Relaxed structures: P63/m Ti3Se4(10-10) on Pmc21 ScAlN2(110) [wurtzite (10-10)]

2 cells of Ti3Se4(10-10) on 2 of ScAlN2(110), with [0001] along [1-10]; the film is strained by +0.1% and −4.9% in the plane and +1.7% along its normal. The learned potential PET-MAD placed the film on the substrate, for up to three pairs of terminations. DFT then relaxed up to 6 Å on each side of the interface, with the rest of the substrate held and the rest of the film rigid, and the same atoms of each slab alone.

The interface (28 Al, 56 N, 28 Sc, 32 Se and 24 Ti atoms), relaxed in r2SCAN+rVV10:
168
Lattice="0 6.7844 0 -9.8678 0 0 0 0 50.4" pbc="T T F"
Sc -7.352 4.677 7.269
Sc -2.418 4.677 7.269
N -5.464 1.122 7.386
N -0.53 1.122 7.386
N -5.371 4.73 7.428
N -0.437 4.73 7.428
Al -7.2 1.223 7.751
Al -2.266 1.223 7.751
Al -9.832 6.357 8.235
N -7.933 6.409 8.202
Al -4.899 6.357 8.235
N -2.999 6.409 8.202
Sc -4.944 2.88 8.259
Sc -0.011 2.88 8.259
N -7.704 2.896 8.364
N -2.77 2.896 8.364
Sc -7.413 6.293 10.229
Sc -2.479 6.293 10.229
N -5.261 6.376 10.198
N -0.327 6.376 10.198
N -5.431 2.754 10.287
N -0.498 2.754 10.287
Al -7.301 2.873 10.281
Al -2.368 2.873 10.281
N -7.898 1.298 11.091
N -2.964 1.298 11.091
Al -9.79 1.21 11.161
Al -4.856 1.21 11.161
N -7.71 4.477 11.248
Sc -4.944 4.517 11.204
N -2.776 4.477 11.248
Sc -0.01 4.517 11.204
Sc -7.404 1.184 13.089
N -5.242 1.225 13.066
Sc -2.47 1.184 13.089
N -0.308 1.225 13.066
Al -7.309 4.495 13.134
Al -2.375 4.495 13.134
N -5.431 4.391 13.193
N -0.497 4.391 13.193
N -7.898 2.951 14.002
N -2.964 2.951 14.002
Al -9.776 2.847 14.06
Al -4.842 2.847 14.06
N -7.709 6.117 14.129
N -2.775 6.117 14.129
Sc -4.937 6.158 14.105
Sc -0.003 6.158 14.105
Sc -7.404 2.81 15.985
Sc -2.47 2.81 15.985
N -5.242 2.852 15.962
N -0.308 2.852 15.962
Al -7.309 6.121 16.031
Al -2.375 6.121 16.031
N -5.431 6.018 16.089
N -0.497 6.018 16.089
N -7.898 4.577 16.898
N -2.964 4.577 16.898
N -7.709 0.959 17.025
Sc -4.937 1 17.001
N -2.775 0.959 17.025
Sc -0.003 1 17.001
Al -9.776 4.473 16.956
Al -4.842 4.473 16.956
Al -7.309 0.963 18.927
Al -2.375 0.963 18.927
Sc -7.404 4.436 18.882
Sc -2.47 4.436 18.882
N -5.242 4.478 18.858
N -0.308 4.478 18.858
N -5.431 0.86 18.985
N -0.497 0.86 18.985
N -7.898 6.203 19.794
N -2.964 6.203 19.794
N -7.709 2.585 19.921
Sc -4.937 2.627 19.898
N -2.775 2.585 19.921
Sc -0.003 2.627 19.898
Al -9.776 6.1 19.852
Al -4.842 6.1 19.852
N -5.239 6.119 21.734
Al -7.306 2.602 21.801
Al -2.379 2.589 21.834
Sc -7.416 6.079 21.78
Sc -2.462 6.066 21.781
N -0.317 6.097 21.755
N -5.407 2.506 21.891
N -0.504 2.508 21.89
N -7.915 1.066 22.632
Al -9.78 0.945 22.736
Al -4.829 0.929 22.717
N -2.943 1.038 22.733
N -7.717 4.214 22.745
N -2.782 4.212 22.818
Sc -4.934 4.307 22.765
Sc -0.005 4.268 22.821
N -5.276 0.911 24.599
Sc -7.449 1.001 24.633
Sc -2.451 0.854 24.73
N -0.278 0.907 24.669
Al -7.313 4.215 24.651
Al -2.414 4.245 24.722
N -5.419 4.189 24.757
N -0.53 4.181 24.848
Al -4.894 2.557 25.324
N -7.874 2.726 25.516
N -7.56 5.885 25.476
Al -9.677 2.591 25.556
N -3.071 2.675 25.61
N -3.012 5.811 25.626
Sc -9.598 5.899 25.76
Sc -5.322 5.948 25.811
Ti -2.81 2.572 27.502
Ti -2.701 5.815 27.491
Se -0.395 2.478 28.017
Se -0.342 5.869 28.267
Se -4.121 0.774 28.674
Se -4.151 4.211 28.806
Ti -1.658 0.834 29.568
Ti -1.65 4.133 29.588
Se -9.364 0.806 31.099
Se -9.361 4.169 31.108
Se -2.439 2.478 31.343
Se -2.425 5.883 31.321
Se -6.154 2.483 31.538
Se -6.163 5.879 31.539
Ti -4.316 0.782 31.577
Ti -4.319 4.188 31.579
Ti -8.52 2.484 32.748
Ti -8.527 5.885 32.729
Ti -1.299 0.784 32.918
Ti -1.305 4.185 32.919
Ti -5.475 2.478 34.029
Ti -5.475 5.87 34.029
Se -3.642 0.783 34.071
Se -3.642 4.175 34.071
Se -7.393 0.796 34.265
Se -7.393 4.188 34.265
Se -0.465 2.484 34.567
Se -0.465 5.877 34.567
Ti -8.149 2.493 36.047
Ti -8.149 5.885 36.047
Se -5.65 2.491 36.679
Se -5.65 5.883 36.679
Se -9.128 0.798 37.62
Se -9.128 4.191 37.62
Ti -6.632 0.803 38.254
Ti -6.632 4.196 38.254
Se -4.5 0.797 39.861
Se -4.5 4.19 39.861
Se -7.463 2.497 40.011
Se -1.403 2.494 40.019
Se -7.463 5.89 40.011
Se -1.403 5.886 40.019
Ti -9.393 0.798 40.206
Ti -9.393 4.19 40.206
Ti -3.624 2.494 41.522
Ti -3.624 5.886 41.522
Ti -6.375 0.799 41.607
Ti -6.375 4.191 41.607
Ti -0.714 2.499 42.377
Ti -0.714 5.891 42.377
Se -8.761 0.801 42.734
Se -8.761 4.193 42.734
Se -2.465 0.799 43.155
Se -5.521 2.499 43.205
Se -2.465 4.191 43.155
Se -5.521 5.891 43.205

The strained slab of P63/m Ti3Se4(10-10) alone (32 Se and 24 Ti atoms), relaxed in r2SCAN+rVV10:
56
Lattice="0 6.7844 0 -9.8678 0 0 0 0 28.8" pbc="T T F"
Ti -2.859 2.652 6.59
Ti -2.858 5.724 6.59
Se -0.503 2.477 6.857
Se -0.502 5.9 6.857
Se -4.074 0.796 7.78
Se -4.205 4.188 7.944
Ti -1.564 0.796 8.503
Ti -1.628 4.189 8.465
Se -9.275 0.799 10.023
Se -9.281 4.191 10.041
Se -2.346 2.489 10.297
Se -2.346 5.887 10.297
Ti -4.237 0.795 10.547
Se -6.088 2.483 10.522
Se -6.088 5.893 10.522
Ti -4.262 4.188 10.566
Ti -8.461 2.49 11.687
Ti -8.46 5.895 11.688
Ti -1.207 0.796 11.871
Ti -1.218 4.189 11.877
Se -3.567 0.791 13.036
Ti -5.4 2.486 12.995
Se -3.567 4.183 13.036
Ti -5.4 5.878 12.995
Se -7.318 0.804 13.23
Se -7.318 4.196 13.23
Se -0.39 2.492 13.533
Se -0.39 5.884 13.533
Ti -8.074 2.501 15.012
Ti -8.074 5.893 15.012
Se -5.575 2.499 15.645
Se -5.575 5.891 15.645
Se -9.053 0.806 16.586
Se -9.053 4.199 16.586
Ti -6.557 0.811 17.22
Ti -6.557 4.204 17.22
Se -4.425 0.805 18.826
Se -4.425 4.198 18.826
Se -7.388 2.505 18.976
Se -1.328 2.502 18.984
Se -7.388 5.897 18.976
Se -1.328 5.894 18.984
Ti -9.318 0.806 19.171
Ti -9.318 4.198 19.171
Ti -3.55 2.502 20.487
Ti -3.55 5.894 20.487
Ti -6.3 0.807 20.572
Ti -6.3 4.199 20.572
Ti -0.639 2.507 21.343
Ti -0.639 5.899 21.343
Se -8.686 0.808 21.7
Se -8.686 4.201 21.7
Se -2.39 0.807 22.12
Se -2.39 4.199 22.12
Se -5.446 2.507 22.17
Se -5.446 5.899 22.17

The interface (28 Al, 56 N, 28 Sc, 32 Se and 24 Ti atoms), relaxed in r2SCAN+rVV10:
168
Lattice="0 6.7844 0 -9.8678 0 0 0 0 50.4" pbc="T T F"
Sc -7.352 4.677 7.181
Sc -2.418 4.677 7.181
N -5.464 1.122 7.298
N -0.53 1.122 7.298
N -5.371 4.73 7.34
N -0.437 4.73 7.34
Al -7.2 1.223 7.662
Al -2.266 1.223 7.662
Al -9.832 6.357 8.147
N -7.933 6.409 8.114
Al -4.899 6.357 8.147
N -2.999 6.409 8.114
Sc -4.944 2.88 8.171
Sc -0.011 2.88 8.171
N -7.704 2.896 8.275
N -2.77 2.896 8.275
Sc -7.413 6.293 10.141
Sc -2.479 6.293 10.141
N -5.261 6.376 10.11
N -0.327 6.376 10.11
N -5.431 2.754 10.199
N -0.498 2.754 10.199
Al -7.301 2.873 10.193
Al -2.368 2.873 10.193
N -7.898 1.298 11.003
N -2.964 1.298 11.003
Al -9.79 1.21 11.073
Al -4.856 1.21 11.073
Sc -4.944 4.517 11.116
Sc -0.01 4.517 11.116
N -7.71 4.477 11.16
N -2.776 4.477 11.16
Sc -7.404 1.184 13.001
N -5.242 1.225 12.977
Sc -2.47 1.184 13.001
N -0.308 1.225 12.977
Al -7.309 4.495 13.046
Al -2.375 4.495 13.046
N -5.431 4.391 13.104
N -0.497 4.391 13.104
N -7.898 2.951 13.913
N -2.964 2.951 13.913
Al -9.776 2.847 13.972
Al -4.842 2.847 13.972
N -7.709 6.117 14.04
N -2.775 6.117 14.04
Sc -4.937 6.158 14.017
Sc -0.003 6.158 14.017
Sc -7.404 2.81 15.897
Sc -2.47 2.81 15.897
N -5.242 2.852 15.874
N -0.308 2.852 15.874
Al -7.309 6.121 15.942
Al -2.375 6.121 15.942
N -5.431 6.018 16.001
N -0.497 6.018 16.001
N -7.898 4.577 16.81
N -2.964 4.577 16.81
N -7.709 0.959 16.937
Sc -4.937 1 16.913
N -2.775 0.959 16.937
Sc -0.003 1 16.913
Al -9.776 4.473 16.868
Al -4.842 4.473 16.868
Al -7.309 0.963 18.839
Al -2.375 0.963 18.839
Sc -7.404 4.436 18.794
Sc -2.47 4.436 18.794
N -5.242 4.478 18.77
N -0.308 4.478 18.77
N -5.431 0.86 18.897
N -0.497 0.86 18.897
N -7.898 6.203 19.706
N -2.964 6.203 19.706
N -7.709 2.585 19.833
Sc -4.937 2.627 19.81
N -2.775 2.585 19.833
Sc -0.003 2.627 19.81
Al -9.776 6.1 19.764
Al -4.842 6.1 19.764
N -0.355 6.1 21.639
Al -7.296 2.589 21.677
Sc -7.381 6.082 21.685
N -5.208 6.119 21.671
Sc -2.503 6.066 21.712
N -5.396 2.488 21.809
N -0.52 2.527 21.803
Al -2.394 2.593 21.777
N -7.938 1.069 22.496
Al -9.812 0.931 22.608
N -7.685 4.198 22.58
Al -4.802 0.937 22.666
N -2.93 1.039 22.71
Sc -9.864 4.303 22.689
Sc -4.951 4.283 22.711
N -2.828 4.215 22.789
N -0.361 0.879 24.502
Sc -7.404 1.027 24.456
Al -7.32 4.198 24.457
N -5.22 0.935 24.578
Sc -2.495 0.838 24.747
N -5.428 4.131 24.73
N -0.574 4.231 24.684
Al -2.442 4.259 24.714
N -7.619 5.896 25.102
Al -9.779 2.578 25.203
N -8.014 2.744 25.273
Al -4.8 2.555 25.379
N -2.979 2.69 25.723
N -3.006 5.795 25.75
Sc -9.591 5.902 25.721
Sc -5.386 5.923 25.786
Ti -2.806 5.89 27.642
Se -0.869 0.878 27.697
Ti -2.816 2.63 27.726
Se -0.828 4.271 27.811
Se -7.8 2.567 27.984
Se -7.817 5.962 27.951
Se -4.675 0.876 28.087
Se -4.714 4.262 28.162
Ti -9.72 2.566 29.546
Ti -7.056 0.88 29.564
Ti -7.06 4.255 29.565
Ti -9.733 5.968 29.579
Se -2.239 2.567 30.477
Se -2.238 5.97 30.519
Ti -4.032 0.871 30.703
Ti -4.025 4.272 30.707
Se -5.881 2.568 31.033
Se -5.891 5.963 31.024
Se -8.94 0.878 31.267
Se -8.945 4.264 31.265
Ti -6.651 0.873 32.77
Ti -6.651 4.266 32.77
Se -4.152 0.872 33.403
Se -4.152 4.264 33.403
Se -7.63 2.571 34.344
Se -7.63 5.963 34.344
Ti -5.133 2.576 34.978
Ti -5.133 5.968 34.978
Se -2.944 2.578 36.463
Se -2.944 5.97 36.463
Se -5.881 0.878 36.76
Se -5.881 4.27 36.76
Se -9.636 0.889 36.957
Ti -7.803 2.59 36.995
Se -9.636 4.281 36.957
Ti -7.803 5.982 36.995
Ti -2.13 0.892 38.119
Ti -2.13 4.284 38.119
Ti -4.712 2.579 38.327
Ti -4.712 5.971 38.327
Ti -8.895 0.888 39.405
Ti -8.895 4.28 39.405
Se -7.065 2.583 39.466
Se -7.065 5.975 39.466
Se -0.95 2.584 39.662
Se -0.95 5.977 39.662
Se -3.895 0.885 39.975
Se -3.895 4.277 39.975
Ti -1.721 0.886 41.473
Ti -1.721 4.279 41.473
Se -9.013 0.882 42.083
Se -9.013 4.274 42.083
Se -2.801 2.586 43.069
Se -2.801 5.978 43.069
Ti -0.437 2.581 43.313
Ti -0.437 5.973 43.313

The strained slab of P63/m Ti3Se4(10-10) alone (32 Se and 24 Ti atoms), relaxed in r2SCAN+rVV10:
56
Lattice="0 6.7844 0 -9.8678 0 0 0 0 28.8" pbc="T T F"
Se -7.738 2.549 6.635
Se -7.738 5.941 6.635
Se -0.9 0.853 6.666
Se -0.9 4.245 6.666
Se -4.488 0.853 7.103
Se -4.488 4.245 7.103
Ti -2.653 2.549 7.387
Ti -2.653 5.941 7.387
Ti -6.875 0.853 8.242
Ti -6.875 4.245 8.242
Ti -9.627 2.549 8.311
Ti -9.627 5.941 8.311
Ti -3.888 0.853 9.62
Ti -3.888 4.245 9.62
Se -5.797 2.549 9.835
Se -1.999 2.549 9.761
Se -5.797 5.941 9.835
Se -1.999 5.941 9.761
Se -8.767 0.853 9.972
Se -8.767 4.245 9.972
Ti -6.62 0.853 11.6
Ti -6.62 4.245 11.6
Se -4.121 0.851 12.233
Se -4.121 4.243 12.233
Se -7.599 2.551 13.174
Se -7.599 5.943 13.174
Ti -5.102 2.556 13.808
Ti -5.102 5.948 13.808
Se -2.913 2.558 15.294
Se -2.913 5.95 15.294
Se -5.85 0.857 15.591
Se -5.85 4.249 15.591
Se -9.605 0.868 15.788
Ti -7.772 2.57 15.826
Se -9.605 4.26 15.788
Ti -7.772 5.962 15.826
Ti -2.099 0.871 16.95
Ti -2.099 4.263 16.95
Ti -4.681 2.558 17.158
Ti -4.681 5.95 17.158
Ti -8.864 0.868 18.235
Ti -8.864 4.26 18.235
Se -7.034 2.562 18.296
Se -7.034 5.955 18.296
Se -0.919 2.564 18.492
Se -0.919 5.956 18.492
Se -3.864 0.864 18.806
Se -3.864 4.256 18.806
Ti -1.69 0.866 20.304
Ti -1.69 4.258 20.304
Se -8.982 0.861 20.914
Se -8.982 4.253 20.914
Se -2.771 2.565 21.9
Se -2.771 5.957 21.9
Ti -0.406 2.56 22.144
Ti -0.406 5.952 22.144
